Crystal record: Mg2YCSb (P4/mmm)

This crystal was modelled from Mg2YCP (P4mm; itself a randomly generated crystal) by replacing P by Sb.

Method
r2SCAN: meta-GGA DFT (VASP), gave the structure
PBEsol: plane-wave DFT (VASP), relaxed for itself
PET-OMAD-S: machine-learned potential, relaxed for itself
LDA: plane-wave DFT (Quantum ESPRESSO), relaxed for itself

Computing times, on virtual CPUs of a shared Intel Xeon server
Method | k-points | One run
r2SCAN (VASP) | 9×9×7 | not given
r2SCAN (GPAW) | 9×9×7 | 4.8 min on 2 CPUs
PBEsol (VASP) | 9×9×7 | not given
LDA (Quantum ESPRESSO) | 9×9×7 | not given
SCAN (GPAW) | 9×9×7 | 6.3 min on 2 CPUs
PET-OMAD-S | n/a | under 1 s on 1 CPU
One run is the wall time to compute the 5-atom cell from scratch, at fixed geometry with those k-points, plus any analysis of its bands, orbitals and charges, which differs between methods.

The formation energy's elemental references include diamond-cubic C. The density of states is a broadened average over interpolated bands, and can be 20% or more from the value at the Fermi level itself.

Properties
Property | r2SCAN | PBEsol | PET-OMAD-S | LDA
Formation energy (eV/atom) | −0.555 | −0.437 | −0.433 | n/a
Volume per atom (Å³) | 19.57 | 19.18 | 19.27 | 18.62
Bulk modulus (GPa) | n/a | 82 | 79 | n/a
Density of states at E_F (states/eV per atom) | 0.09 | 0.12 | n/a | 0.12
Shear modulus (GPa) | n/a | 65 | 61 | n/a
Debye temperature from elasticity (K) | n/a | 456 | 443 | n/a
Highest phonon at Γ (cm⁻¹) | n/a | 517 | 519 | n/a

It has no band gap in r2SCAN.

Stability
At 0 K, PBEsol finds no imaginary vibration at the zone centre, though PET-OMAD-S finds it unstable, with imaginary vibration in a supercell of 40 atoms (down to 52i cm⁻¹).

Structure
data_Mg2YCSb
_symmetry_space_group_name_H-M 'P4/mmm'
_symmetry_Int_Tables_number 123
_cell_length_a 4.442
_cell_length_b 4.442
_cell_length_c 4.958
_cell_angle_alpha 90
_cell_angle_beta 90
_cell_angle_gamma 90
loop_
_atom_site_label
_atom_site_fract_x
_atom_site_fract_y
_atom_site_fract_z
C1 0.5 0.5 0.5
Mg1 0 0.5 0.5
Sb1 0 0 0
Y1 0.5 0.5 0